Relaxed structures from a DFT study of S substituting for Co at the coincidence interface of B20 CoSi(001) with two sheets of graphene

They can include metastable forms and reference structures, such as a clean host or a free molecule. Learned potentials proposed many of the starting structures, and made any amorphous part.

A periodic cell (C60Co48Si48), relaxed in r2SCAN+rVV10 with the first 46 atoms held:
156
Lattice="8.7486 0 0 0 8.7486 0 1.9064 1.4703 21.3063" pbc="T T T"
C 3.593 1.201 15.536
C 2.238 1.596 15.544
C 1.842 2.95 15.548
C 3.99 8.596 15.549
C 5.925 1.786 15.564
C 4.571 2.179 15.555
C 8.259 2.369 15.584
C 6.903 2.764 15.576
C 9.238 3.348 15.565
C 4.177 3.535 15.566
C 2.821 3.928 15.556
C 6.508 4.119 15.555
C 5.155 4.514 15.559
C 8.843 4.702 15.559
C 7.488 5.097 15.554
C 2.426 5.284 15.564
C 9.821 5.679 15.573
C 4.761 5.868 15.554
C 3.407 6.262 15.568
C 7.092 6.451 15.572
C 5.738 6.847 15.556
C 9.427 7.034 15.595
C 8.072 7.43 15.605
C 3.01 7.617 15.573
C 1.655 8.012 15.579
C 5.343 8.201 15.555
C 7.677 8.786 15.586
C 6.32 9.18 15.57
C 10.008 9.366 15.568
C 8.655 9.762 15.577
Co 3.533 2.921 18.769
Co 7.903 2.899 18.754
Si 2.714 5.113 18.761
Si 7.092 5.099 18.757
Co 3.523 7.294 18.759
Co 7.903 7.28 18.751
Si 2.715 9.491 18.763
Si 7.088 9.472 18.757
Si 5.713 2.848 19.347
Si 10.085 2.848 19.347
Si 5.711 7.226 19.334
Si 10.083 7.224 19.342
Co 4.876 5.074 19.565
Co 9.248 5.068 19.566
Co 4.873 9.445 19.571
Co 9.249 9.444 19.57
Co 3.855 0.488 0.421
Co 8.229 0.489 0.422
Si 2.975 2.717 0.366
Si 7.349 2.716 0.368
Co 3.856 4.863 0.42
Co 8.229 4.863 0.42
Si 2.976 7.09 0.368
Si 7.349 7.09 0.369
Co 1.655 1.4 1.707
Co 6.029 1.398 1.706
Co 1.654 5.774 1.707
Co 6.029 5.772 1.705
Si 0.788 3.544 1.754
Si 5.162 3.543 1.753
Si 0.788 7.918 1.754
Si 5.162 7.917 1.753
Si 3.796 1.354 2.562
Si 8.17 1.355 2.562
Co 2.926 3.589 2.611
Co 7.3 3.589 2.611
Si 3.796 5.728 2.562
Si 8.17 5.729 2.562
Co 2.926 7.963 2.611
Co 7.299 7.964 2.611
Si 1.609 0.536 3.94
Si 5.982 0.536 3.94
Co 0.738 2.676 3.891
Co 5.112 2.675 3.891
Si 1.608 4.91 3.94
Si 5.982 4.91 3.94
Co 0.738 7.05 3.891
Co 5.112 7.049 3.891
Si 2.974 2.721 4.75
Si 7.348 2.722 4.749
Si 2.974 7.095 4.749
Si 7.348 7.095 4.748
Co 3.841 0.491 4.796
Co 8.216 0.492 4.795
Co 3.84 4.864 4.797
Co 8.215 4.865 4.796
Co 1.667 1.403 6.082
Co 6.04 1.402 6.081
Si 0.787 3.549 6.136
Si 5.16 3.547 6.136
Co 1.666 5.775 6.082
Co 6.039 5.775 6.08
Si 0.786 7.923 6.134
Si 5.16 7.922 6.134
Si 3.802 1.34 6.949
Si 8.177 1.347 6.944
Si 3.801 5.715 6.949
Si 8.173 5.719 6.946
Co 7.294 7.952 6.95
Co 2.92 3.574 6.958
Co 7.293 3.576 6.953
Co 2.919 7.948 6.953
Co 0.78 2.667 8.245
Co 5.151 2.662 8.243
Co 0.776 7.038 8.239
Co 5.152 7.038 8.24
Si 1.612 4.886 8.47
Si 5.985 4.886 8.465
Si 1.621 9.26 8.465
Si 5.993 9.257 8.468
Si 7.368 2.629 9.047
Co 8.173 4.829 9.046
Si 2.991 6.998 9.048
Si 7.367 7.012 9.047
Co 8.191 9.205 9.039
Si 2.996 2.621 9.055
Co 3.804 4.819 9.055
Co 3.811 9.187 9.052
C 4.994 0.923 12.246
C 5.577 3.254 12.246
C 2.848 4.027 12.246
C 5.183 4.609 12.226
C 3.828 5.006 12.222
C 6.16 5.588 12.244
C 3.432 6.361 12.243
C 4.411 7.338 12.243
C 4.014 8.693 12.229
C 2.658 9.089 12.243
C 8.681 1.11 12.255
C 7.325 1.504 12.266
C 2.264 1.694 12.261
C 9.66 2.089 12.259
C 4.598 2.277 12.255
C 3.244 2.672 12.259
C 6.931 2.859 12.255
C 9.266 3.443 12.263
C 7.911 3.837 12.252
C 1.494 4.423 12.263
C 7.515 5.193 12.253
C 1.1 5.776 12.266
C 8.494 6.172 12.275
C 2.077 6.756 12.256
C 5.764 6.942 12.25
C 8.098 7.525 12.282
C 6.742 7.92 12.272
C 1.681 8.11 12.258
C 9.076 8.504 12.264
C 6.347 9.275 12.268
Si 3.523 2.019 20.865
Si 7.896 2.015 20.861
Co 2.641 4.162 20.856
Co 7.016 4.157 20.855
Si 3.523 6.395 20.861
Si 7.896 6.39 20.858
Co 2.64 8.535 20.856
Co 7.016 8.53 20.854

A periodic cell (C60Co47SSi48), relaxed in r2SCAN+rVV10 with the first 46 atoms held:
156
Lattice="8.7486 0 0 0 8.7486 0 1.9064 1.4703 21.3063" pbc="T T T"
C 3.593 1.201 15.536
C 2.238 1.596 15.544
C 1.842 2.95 15.548
C 3.99 8.596 15.549
C 5.925 1.786 15.564
C 4.571 2.179 15.555
C 8.259 2.369 15.584
C 6.903 2.764 15.576
C 9.238 3.348 15.565
C 4.177 3.535 15.566
C 2.821 3.928 15.556
C 6.508 4.119 15.555
C 5.155 4.514 15.559
C 8.843 4.702 15.559
C 7.488 5.097 15.554
C 2.426 5.284 15.564
C 9.821 5.679 15.573
C 4.761 5.868 15.554
C 3.407 6.262 15.568
C 7.092 6.451 15.572
C 5.738 6.847 15.556
C 9.427 7.034 15.595
C 8.072 7.43 15.605
C 3.01 7.617 15.573
C 1.655 8.012 15.579
C 5.343 8.201 15.555
C 7.677 8.786 15.586
C 6.32 9.18 15.57
C 10.008 9.366 15.568
C 8.655 9.762 15.577
Co 3.533 2.921 18.769
Co 7.903 2.899 18.754
Si 2.714 5.113 18.761
Si 7.092 5.099 18.757
Co 3.523 7.294 18.759
Co 7.903 7.28 18.751
Si 2.715 9.491 18.763
Si 7.088 9.472 18.757
Si 5.713 2.848 19.347
Si 10.085 2.848 19.347
Si 5.711 7.226 19.334
Si 10.083 7.224 19.342
Co 4.876 5.074 19.565
Co 9.248 5.068 19.566
Co 4.873 9.445 19.571
Co 9.249 9.444 19.57
Co 3.854 0.491 0.41
Co 8.228 0.49 0.409
Si 2.975 2.718 0.357
Si 7.349 2.716 0.358
Co 3.854 4.866 0.407
Co 8.228 4.866 0.407
Si 2.975 7.09 0.359
Si 7.348 7.09 0.36
Co 1.651 1.402 1.692
Co 6.027 1.4 1.692
Si 0.787 3.548 1.735
Si 5.159 3.547 1.735
Co 1.652 5.775 1.694
Co 6.026 5.775 1.691
Si 0.786 7.92 1.739
Si 5.161 7.92 1.739
Si 3.79 1.357 2.544
Si 8.167 1.354 2.541
Si 3.794 5.734 2.54
Si 8.168 5.735 2.542
Co 2.925 3.592 2.591
Co 7.297 3.594 2.588
Co 2.926 7.964 2.59
Co 7.299 7.966 2.593
Si 1.605 0.537 3.91
Si 5.978 0.538 3.918
Co 0.73 2.675 3.861
Co 5.103 2.679 3.865
Si 1.601 4.902 3.922
Si 5.983 4.918 3.916
Co 0.736 7.051 3.872
Co 5.113 7.055 3.876
Si 2.959 2.732 4.729
Si 7.337 2.721 4.702
Si 2.968 7.096 4.717
Si 7.35 7.106 4.734
Co 3.833 0.498 4.769
Co 8.216 0.496 4.773
Co 3.836 4.879 4.763
Co 8.215 4.87 4.758
Co 6.03 1.412 6.045
Co 1.649 5.778 6.048
Co 1.633 1.406 6.056
Si 5.137 3.564 6.078
Co 6.045 5.792 6.054
Si 0.771 7.919 6.11
Si 5.173 7.941 6.117
Si 0.746 3.518 6.158
Si 3.754 1.373 6.897
Si 8.219 1.436 6.901
Co 2.888 3.606 6.924
Co 7.272 3.592 6.875
Si 3.818 5.742 6.903
Si 8.174 5.718 6.911
Co 2.943 7.931 6.889
Co 7.302 7.999 6.959
Co 5.079 2.699 8.167
Co 9.469 7.057 8.243
Co 5.17 7.055 8.251
Si 1.631 9.188 8.314
Si 6.013 4.902 8.432
Si 1.691 5.024 8.385
Si 5.975 9.277 8.433
Si 7.152 2.658 8.902
Co 8.285 0.706 9.008
Si 2.974 2.703 9.042
Co 8.295 4.657 8.97
Co 3.808 4.868 9.011
Si 7.365 6.999 9.038
Co 3.759 9.279 8.992
Si 3.002 7.07 9.052
S 9.287 2.716 9.698
C 3.597 1.116 12.326
C 5.931 1.7 12.322
C 5.534 3.054 12.317
C 4.18 3.448 12.304
C 6.513 4.032 12.35
C 3.784 4.803 12.272
C 2.428 5.197 12.317
C 6.118 5.386 12.3
C 4.764 5.782 12.261
C 8.451 5.97 12.348
C 7.097 6.365 12.312
C 2.034 6.552 12.31
C 9.429 6.949 12.329
C 4.369 7.136 12.272
C 3.014 7.531 12.297
C 6.702 7.721 12.291
C 5.347 8.115 12.274
C 7.681 8.7 12.339
C 2.618 8.886 12.345
C 4.953 9.47 12.282
C 7.286 1.306 12.384
C 3.201 2.471 12.366
C 7.866 3.637 12.439
C 1.452 4.22 12.41
C 8.846 4.616 12.412
C 9.035 8.304 12.353
C 1.265 9.283 12.409
C 9.619 1.886 12.494
C 8.262 2.282 12.482
C 1.849 2.865 12.454
Co 2.64 4.164 20.849
Co 7.016 4.157 20.849
Co 2.639 8.536 20.85
Co 7.015 8.531 20.848
Si 3.522 2.02 20.858
Si 7.895 2.015 20.854
Si 3.523 6.396 20.854
Si 7.896 6.391 20.851

A periodic cell (C60Co47SSi48), relaxed in r2SCAN+rVV10 with the first 46 atoms held:
156
Lattice="8.7486 0 0 0 8.7486 0 1.9064 1.4703 21.3063" pbc="T T T"
C 3.593 1.201 15.536
C 2.238 1.596 15.544
C 1.842 2.95 15.548
C 3.99 8.596 15.549
C 5.925 1.786 15.564
C 4.571 2.179 15.555
C 8.259 2.369 15.584
C 6.903 2.764 15.576
C 9.238 3.348 15.565
C 4.177 3.535 15.566
C 2.821 3.928 15.556
C 6.508 4.119 15.555
C 5.155 4.514 15.559
C 8.843 4.702 15.559
C 7.488 5.097 15.554
C 2.426 5.284 15.564
C 9.821 5.679 15.573
C 4.761 5.868 15.554
C 3.407 6.262 15.568
C 7.092 6.451 15.572
C 5.738 6.847 15.556
C 9.427 7.034 15.595
C 8.072 7.43 15.605
C 3.01 7.617 15.573
C 1.655 8.012 15.579
C 5.343 8.201 15.555
C 7.677 8.786 15.586
C 6.32 9.18 15.57
C 10.008 9.366 15.568
C 8.655 9.762 15.577
Co 3.533 2.921 18.769
Co 7.903 2.899 18.754
Si 2.714 5.113 18.761
Si 7.092 5.099 18.757
Co 3.523 7.294 18.759
Co 7.903 7.28 18.751
Si 2.715 9.491 18.763
Si 7.088 9.472 18.757
Si 5.713 2.848 19.347
Si 10.085 2.848 19.347
Si 5.711 7.226 19.334
Si 10.083 7.224 19.342
Co 4.876 5.074 19.565
Co 9.248 5.068 19.566
Co 4.873 9.445 19.571
Co 9.249 9.444 19.57
Co 3.86 0.488 0.403
Co 8.233 0.489 0.402
Si 2.981 2.715 0.351
Si 7.354 2.714 0.353
Co 3.86 4.864 0.401
Co 8.233 4.865 0.402
Si 2.982 7.088 0.353
Si 7.354 7.089 0.354
Co 1.659 1.397 1.684
Co 6.034 1.395 1.684
Si 0.795 3.546 1.725
Si 5.17 3.543 1.727
Co 1.66 5.775 1.685
Co 6.035 5.772 1.684
Si 0.793 7.918 1.729
Si 5.17 7.917 1.729
Si 3.802 1.354 2.531
Si 8.175 1.354 2.532
Si 3.806 5.729 2.532
Si 8.176 5.731 2.532
Co 2.936 3.589 2.575
Co 7.309 3.587 2.58
Co 2.934 7.958 2.58
Co 7.31 7.963 2.584
Co 0.745 2.678 3.847
Si 1.61 0.528 3.891
Si 5.988 0.531 3.902
Co 5.129 2.671 3.854
Si 1.621 4.911 3.897
Si 5.996 4.907 3.903
Co 0.741 7.049 3.864
Co 5.128 7.045 3.857
Co 3.852 0.487 4.745
Si 2.992 2.719 4.694
Si 7.359 2.712 4.704
Co 3.862 4.857 4.749
Co 8.224 4.873 4.747
Si 2.987 7.092 4.705
Si 7.354 7.101 4.718
Co 8.217 0.487 4.758
Co 1.665 1.413 5.99
Co 6.026 1.385 6.038
Co 1.688 5.775 6.028
Co 6.064 5.778 6.045
Si 5.173 3.537 6.093
Si 0.806 3.565 6.064
Si 0.784 7.927 6.1
Si 5.169 7.909 6.085
Si 3.8 1.349 6.886
Si 8.149 1.341 6.909
Co 2.941 3.57 6.884
Co 7.312 3.578 6.871
Si 3.837 5.701 6.878
Si 8.206 5.717 6.872
Co 2.952 7.929 6.892
Co 7.296 7.992 6.981
Si 1.605 0.634 8.168
Co 5.165 2.64 8.224
Co 9.471 2.659 8.152
Co 0.781 7.031 8.178
Co 5.178 7.029 8.222
Si 5.889 9.242 8.319
Si 6.012 4.827 8.43
Si 1.665 4.856 8.426
Co 8.238 4.814 8.949
Si 2.962 2.672 9.019
Si 7.364 2.731 9.014
Co 3.845 4.805 9.005
Si 7.334 6.84 8.966
Si 3.063 6.89 8.982
Co 3.722 9.216 9.019
S 1.609 8.203 9.97
C 5.808 1.686 12.303
C 5.413 3.041 12.274
C 4.059 3.435 12.288
C 7.747 3.625 12.304
C 6.391 4.02 12.275
C 1.331 4.208 12.341
C 8.726 4.605 12.33
C 3.663 4.791 12.306
C 5.997 5.375 12.292
C 4.643 5.771 12.322
C 6.975 6.353 12.342
C 4.829 9.456 12.348
C 3.474 1.103 12.423
C 7.163 1.292 12.356
C 9.496 1.875 12.445
C 8.142 2.27 12.366
C 3.08 2.457 12.361
C 1.726 2.853 12.372
C 2.308 5.188 12.37
C 8.331 5.96 12.38
C 4.247 7.124 12.404
C 6.58 7.707 12.357
C 5.225 8.102 12.361
C 7.56 8.687 12.416
C 1.915 6.539 12.491
C 9.306 6.936 12.5
C 2.896 7.518 12.525
C 8.909 8.293 12.538
C 2.5 8.877 12.562
C 1.141 9.274 12.57
Co 2.645 4.162 20.846
Co 7.021 4.157 20.844
Si 3.527 6.395 20.85
Si 7.9 6.391 20.847
Co 2.644 8.534 20.846
Co 7.02 8.529 20.844
Si 3.526 2.019 20.854
Si 7.899 2.015 20.85

A periodic cell (C60Co47SSi48), relaxed in r2SCAN+rVV10 with the first 46 atoms held:
156
Lattice="8.7486 0 0 0 8.7486 0 1.9064 1.4703 21.3063" pbc="T T T"
C 3.593 1.201 15.536
C 2.238 1.596 15.544
C 1.842 2.95 15.548
C 3.99 8.596 15.549
C 5.925 1.786 15.564
C 4.571 2.179 15.555
C 8.259 2.369 15.584
C 6.903 2.764 15.576
C 9.238 3.348 15.565
C 4.177 3.535 15.566
C 2.821 3.928 15.556
C 6.508 4.119 15.555
C 5.155 4.514 15.559
C 8.843 4.702 15.559
C 7.488 5.097 15.554
C 2.426 5.284 15.564
C 9.821 5.679 15.573
C 4.761 5.868 15.554
C 3.407 6.262 15.568
C 7.092 6.451 15.572
C 5.738 6.847 15.556
C 9.427 7.034 15.595
C 8.072 7.43 15.605
C 3.01 7.617 15.573
C 1.655 8.012 15.579
C 5.343 8.201 15.555
C 7.677 8.786 15.586
C 6.32 9.18 15.57
C 10.008 9.366 15.568
C 8.655 9.762 15.577
Co 3.533 2.921 18.769
Co 7.903 2.899 18.754
Si 2.714 5.113 18.761
Si 7.092 5.099 18.757
Co 3.523 7.294 18.759
Co 7.903 7.28 18.751
Si 2.715 9.491 18.763
Si 7.088 9.472 18.757
Si 5.713 2.848 19.347
Si 10.085 2.848 19.347
Si 5.711 7.226 19.334
Si 10.083 7.224 19.342
Co 4.876 5.074 19.565
Co 9.248 5.068 19.566
Co 4.873 9.445 19.571
Co 9.249 9.444 19.57
Co 3.859 0.487 0.404
Co 8.231 0.487 0.407
Si 2.979 2.713 0.354
Si 7.353 2.713 0.356
Co 3.86 4.862 0.404
Co 8.232 4.862 0.405
Si 2.98 7.086 0.355
Si 7.353 7.087 0.357
Co 1.658 1.395 1.688
Co 6.033 1.394 1.689
Si 0.792 3.541 1.732
Si 5.168 3.541 1.732
Co 1.658 5.77 1.688
Co 6.035 5.77 1.688
Si 0.791 7.915 1.732
Si 5.168 7.915 1.733
Si 3.802 1.351 2.536
Si 8.172 1.351 2.539
Si 3.802 5.727 2.534
Si 8.175 5.724 2.54
Co 2.932 3.583 2.582
Co 7.306 3.584 2.588
Co 2.932 7.959 2.582
Co 7.305 7.959 2.59
Si 1.607 0.526 3.902
Si 5.987 0.529 3.916
Co 0.739 2.672 3.858
Co 5.126 2.668 3.862
Si 1.613 4.902 3.905
Si 5.994 4.905 3.903
Co 0.744 7.042 3.861
Co 5.12 7.047 3.864
Si 2.987 2.711 4.703
Si 7.351 2.711 4.722
Co 3.853 4.86 4.743
Si 2.982 7.091 4.708
Si 7.36 7.096 4.719
Co 3.842 0.488 4.755
Co 8.216 0.484 4.765
Co 8.223 4.857 4.777
Co 1.655 1.4 6.014
Co 1.672 5.777 6.035
Co 6.088 5.77 6.032
Co 6.038 1.39 6.064
Si 0.797 3.542 6.097
Si 5.188 3.555 6.084
Si 0.789 7.91 6.092
Si 5.173 7.93 6.096
Si 3.785 1.343 6.916
Si 8.19 1.347 6.9
Co 2.928 3.578 6.866
Co 7.328 3.569 6.913
Si 3.805 5.708 6.858
Si 8.21 5.718 6.934
Co 7.303 7.941 6.937
Co 2.935 7.978 6.915
Co 5.217 6.909 8.111
Co 0.823 2.635 8.214
Co 5.129 2.665 8.166
Co 0.861 7.049 8.228
Si 1.614 9.26 8.296
Si 6.032 0.605 8.432
Si 1.665 4.856 8.429
Si 6.076 4.834 8.467
Co 3.869 4.825 8.949
Si 3.016 2.734 9.004
Si 7.394 2.656 9.045
Co 8.253 4.828 9.04
Si 3.051 6.935 8.973
Si 7.459 6.992 9.035
Co 8.201 9.212 9.002
S 4.796 8.197 9.83
C 1.409 4.281 12.249
C 8.802 4.677 12.249
C 9.573 1.947 12.292
C 8.218 2.342 12.304
C 3.159 2.529 12.326
C 1.803 2.925 12.273
C 5.49 3.113 12.343
C 4.137 3.509 12.325
C 7.822 3.697 12.279
C 6.467 4.093 12.318
C 3.742 4.865 12.316
C 2.386 5.259 12.293
C 8.406 6.033 12.305
C 1.992 6.614 12.331
C 9.386 7.009 12.32
C 8.989 8.363 12.336
C 1.221 9.342 12.327
C 3.554 1.175 12.417
C 7.239 1.365 12.376
C 5.885 1.759 12.406
C 6.073 5.447 12.371
C 4.719 5.844 12.405
C 7.051 6.427 12.391
C 2.97 7.59 12.429
C 7.634 8.758 12.394
C 2.574 8.946 12.395
C 4.323 7.195 12.51
C 6.657 7.78 12.48
C 4.908 9.53 12.499
C 5.304 8.175 12.564
Co 2.643 4.161 20.848
Co 7.02 4.156 20.846
Si 7.899 6.389 20.849
Co 2.642 8.534 20.847
Co 7.019 8.528 20.846
Si 3.525 2.018 20.856
Si 7.899 2.014 20.852
Si 3.525 6.393 20.852

A periodic cell (C60Co47SSi48), relaxed in r2SCAN+rVV10 with the first 46 atoms held:
156
Lattice="8.7486 0 0 0 8.7486 0 1.9064 1.4703 21.3063" pbc="T T T"
C 3.593 1.201 15.536
C 2.238 1.596 15.544
C 1.842 2.95 15.548
C 3.99 8.596 15.549
C 5.925 1.786 15.564
C 4.571 2.179 15.555
C 8.259 2.369 15.584
C 6.903 2.764 15.576
C 9.238 3.348 15.565
C 4.177 3.535 15.566
C 2.821 3.928 15.556
C 6.508 4.119 15.555
C 5.155 4.514 15.559
C 8.843 4.702 15.559
C 7.488 5.097 15.554
C 2.426 5.284 15.564
C 9.821 5.679 15.573
C 4.761 5.868 15.554
C 3.407 6.262 15.568
C 7.092 6.451 15.572
C 5.738 6.847 15.556
C 9.427 7.034 15.595
C 8.072 7.43 15.605
C 3.01 7.617 15.573
C 1.655 8.012 15.579
C 5.343 8.201 15.555
C 7.677 8.786 15.586
C 6.32 9.18 15.57
C 10.008 9.366 15.568
C 8.655 9.762 15.577
Co 3.533 2.921 18.769
Co 7.903 2.899 18.754
Si 2.714 5.113 18.761
Si 7.092 5.099 18.757
Co 3.523 7.294 18.759
Co 7.903 7.28 18.751
Si 2.715 9.491 18.763
Si 7.088 9.472 18.757
Si 5.713 2.848 19.347
Si 10.085 2.848 19.347
Si 5.711 7.226 19.334
Si 10.083 7.224 19.342
Co 4.876 5.074 19.565
Co 9.248 5.068 19.566
Co 4.873 9.445 19.571
Co 9.249 9.444 19.57
Co 3.856 0.492 0.404
Co 8.229 0.492 0.406
Si 2.977 2.718 0.353
Si 7.351 2.718 0.356
Co 3.856 4.867 0.402
Co 8.228 4.866 0.404
Si 2.977 7.09 0.355
Si 7.35 7.091 0.357
Co 1.653 1.403 1.687
Co 6.03 1.403 1.687
Si 0.786 3.548 1.731
Si 5.163 3.548 1.732
Co 1.652 5.775 1.686
Co 6.027 5.775 1.687
Si 0.787 7.922 1.731
Si 5.163 7.921 1.731
Si 3.796 1.361 2.533
Si 8.169 1.358 2.539
Si 3.796 5.734 2.533
Si 8.167 5.733 2.537
Co 2.927 3.594 2.58
Co 7.3 3.594 2.588
Co 2.927 7.966 2.58
Co 7.301 7.967 2.586
Si 1.606 0.538 3.904
Si 5.987 0.541 3.902
Co 0.736 2.678 3.859
Co 5.113 2.683 3.863
Si 1.6 4.911 3.9
Si 5.98 4.914 3.914
Co 0.732 7.056 3.857
Co 5.118 7.053 3.861
Co 3.846 0.5 4.742
Si 2.974 2.729 4.705
Si 7.352 2.733 4.717
Si 2.979 7.098 4.701
Si 7.344 7.096 4.72
Co 8.214 0.496 4.774
Co 3.834 4.875 4.753
Co 8.208 4.871 4.762
Co 1.662 1.416 6.033
Co 6.075 1.411 6.033
Co 1.644 5.788 6.011
Si 0.778 3.549 6.088
Si 5.163 3.57 6.095
Co 6.028 5.778 6.061
Si 0.787 7.93 6.095
Si 5.178 7.943 6.081
Si 3.796 1.355 6.857
Si 8.198 1.359 6.929
Co 2.924 3.62 6.91
Co 7.293 3.584 6.933
Si 3.774 5.734 6.912
Si 8.18 5.736 6.898
Co 2.918 7.97 6.86
Co 7.316 7.955 6.91
Co 5.209 2.564 8.119
Co 0.847 2.69 8.224
Co 0.811 7.027 8.214
Co 5.117 7.056 8.164
Si 1.599 4.901 8.29
Si 6.016 4.988 8.428
Si 1.652 9.248 8.422
Si 6.06 9.228 8.453
Co 3.857 9.225 8.941
Si 3.036 2.586 8.971
Si 7.449 2.635 9.029
Co 8.187 4.856 9.004
Si 7.376 7.043 9.041
Si 3.004 7.133 8.998
Co 8.235 9.214 9.028
S 4.749 3.859 9.834
C 9.584 1.868 12.31
C 1.418 4.199 12.343
C 8.811 4.594 12.316
C 8.416 5.949 12.299
C 7.059 6.342 12.334
C 2.001 6.532 12.318
C 9.395 6.927 12.276
C 2.98 7.511 12.326
C 6.665 7.697 12.316
C 5.312 8.093 12.335
C 9 8.282 12.263
C 7.644 8.678 12.294
C 2.585 8.866 12.3
C 1.231 9.262 12.28
C 3.564 1.096 12.357
C 7.25 1.284 12.361
C 5.896 1.679 12.43
C 8.23 2.261 12.357
C 3.168 2.451 12.425
C 1.814 2.846 12.354
C 7.831 3.615 12.381
C 2.397 5.177 12.384
C 6.083 5.364 12.43
C 4.728 5.76 12.442
C 4.334 7.114 12.363
C 4.918 9.449 12.363
C 5.502 3.03 12.533
C 4.144 3.426 12.54
C 6.479 4.009 12.477
C 3.748 4.783 12.492
Co 2.641 4.164 20.847
Co 7.018 4.159 20.846
Si 7.897 6.392 20.849
Co 2.64 8.536 20.847
Co 7.017 8.531 20.846
Si 3.523 2.02 20.855
Si 7.897 2.016 20.852
Si 3.523 6.396 20.851

A periodic cell (C60Co47SSi48), relaxed in r2SCAN+rVV10 with the first 46 atoms held:
156
Lattice="8.7486 0 0 0 8.7486 0 1.9064 1.4703 21.3063" pbc="T T T"
C 3.593 1.201 15.536
C 2.238 1.596 15.544
C 1.842 2.95 15.548
C 3.99 8.596 15.549
C 5.925 1.786 15.564
C 4.571 2.179 15.555
C 8.259 2.369 15.584
C 6.903 2.764 15.576
C 9.238 3.348 15.565
C 4.177 3.535 15.566
C 2.821 3.928 15.556
C 6.508 4.119 15.555
C 5.155 4.514 15.559
C 8.843 4.702 15.559
C 7.488 5.097 15.554
C 2.426 5.284 15.564
C 9.821 5.679 15.573
C 4.761 5.868 15.554
C 3.407 6.262 15.568
C 7.092 6.451 15.572
C 5.738 6.847 15.556
C 9.427 7.034 15.595
C 8.072 7.43 15.605
C 3.01 7.617 15.573
C 1.655 8.012 15.579
C 5.343 8.201 15.555
C 7.677 8.786 15.586
C 6.32 9.18 15.57
C 10.008 9.366 15.568
C 8.655 9.762 15.577
Co 3.533 2.921 18.769
Co 7.903 2.899 18.754
Si 2.714 5.113 18.761
Si 7.092 5.099 18.757
Co 3.523 7.294 18.759
Co 7.903 7.28 18.751
Si 2.715 9.491 18.763
Si 7.088 9.472 18.757
Si 5.713 2.848 19.347
Si 10.085 2.848 19.347
Si 5.711 7.226 19.334
Si 10.083 7.224 19.342
Co 4.876 5.074 19.565
Co 9.248 5.068 19.566
Co 4.873 9.445 19.571
Co 9.249 9.444 19.57
Co 3.852 0.491 0.404
Co 8.226 0.49 0.404
Si 2.974 2.717 0.353
Si 7.347 2.716 0.354
Co 3.852 4.866 0.403
Co 8.226 4.866 0.401
Si 2.974 7.089 0.355
Si 7.347 7.089 0.355
Co 1.651 1.4 1.687
Co 6.022 1.399 1.685
Si 0.783 3.547 1.727
Si 5.157 3.546 1.728
Co 1.648 5.773 1.687
Co 6.021 5.773 1.684
Si 0.785 7.92 1.731
Si 5.158 7.918 1.73
Si 3.791 1.354 2.536
Si 8.162 1.356 2.531
Si 3.789 5.732 2.535
Si 8.164 5.732 2.531
Co 2.921 3.591 2.583
Co 7.295 3.592 2.579
Co 2.924 7.964 2.584
Co 7.296 7.963 2.581
Si 1.606 0.532 3.9
Si 5.975 0.536 3.904
Co 0.727 2.672 3.851
Co 5.107 2.676 3.854
Si 1.598 4.911 3.901
Si 5.967 4.912 3.9
Co 0.735 7.053 3.86
Co 5.107 7.055 3.859
Co 8.21 0.495 4.747
Si 2.971 2.721 4.7
Si 7.331 2.727 4.705
Co 8.194 4.869 4.748
Si 2.969 7.095 4.718
Si 7.342 7.093 4.705
Co 3.838 0.489 4.774
Co 3.831 4.877 4.756
Co 1.666 1.401 6.021
Co 6.029 1.424 6.036
Si 0.753 3.521 6.044
Co 1.63 5.771 6.031
Co 5.999 5.782 6.032
Si 5.148 3.554 6.083
Si 0.794 7.938 6.092
Si 5.161 7.934 6.092
Si 3.801 1.382 6.906
Si 8.162 1.357 6.857
Co 2.927 3.561 6.872
Si 8.122 5.737 6.889
Si 3.75 5.752 6.922
Co 2.917 7.97 6.919
Co 7.298 7.966 6.876
Co 7.276 3.634 6.952
Si 1.445 4.732 8.139
Co 0.739 2.648 8.161
Co 5.166 2.709 8.231
Co 9.438 6.984 8.19
Co 5.21 7.05 8.219
Si 5.878 4.895 8.307
Si 6.026 9.294 8.419
Si 1.672 9.297 8.451
Co 8.238 9.232 8.944
Si 7.366 2.556 8.986
Si 2.96 2.69 9.037
Co 3.717 4.886 9.024
Si 7.338 7.181 9.024
Co 3.868 9.347 9.028
Si 3.199 7.281 9.072
S 1.779 5.916 9.92
C 3.644 1.135 12.315
C 7.334 1.325 12.296
C 5.979 1.719 12.27
C 8.313 2.304 12.329
C 5.584 3.074 12.291
C 7.919 3.659 12.33
C 6.563 4.053 12.304
C 6.167 5.406 12.323
C 7.147 6.385 12.348
C 6.749 7.74 12.321
C 5.395 8.133 12.305
C 7.729 8.719 12.334
C 5 9.488 12.276
C 9.667 1.908 12.353
C 3.251 2.49 12.355
C 1.897 2.887 12.39
C 4.23 3.468 12.354
C 8.897 4.636 12.423
C 3.834 4.822 12.433
C 4.813 5.802 12.375
C 8.501 5.992 12.438
C 4.417 7.156 12.384
C 9.083 8.323 12.412
C 2.667 8.905 12.389
C 1.313 9.303 12.384
C 1.503 4.239 12.479
C 9.477 6.971 12.514
C 3.063 7.551 12.465
C 2.483 5.216 12.555
C 2.086 6.575 12.575
Co 2.64 4.163 20.847
Co 7.015 4.158 20.846
Si 7.894 6.391 20.848
Co 2.639 8.536 20.847
Co 7.014 8.53 20.845
Si 3.521 2.019 20.855
Si 7.894 2.015 20.851
Si 3.522 6.395 20.85
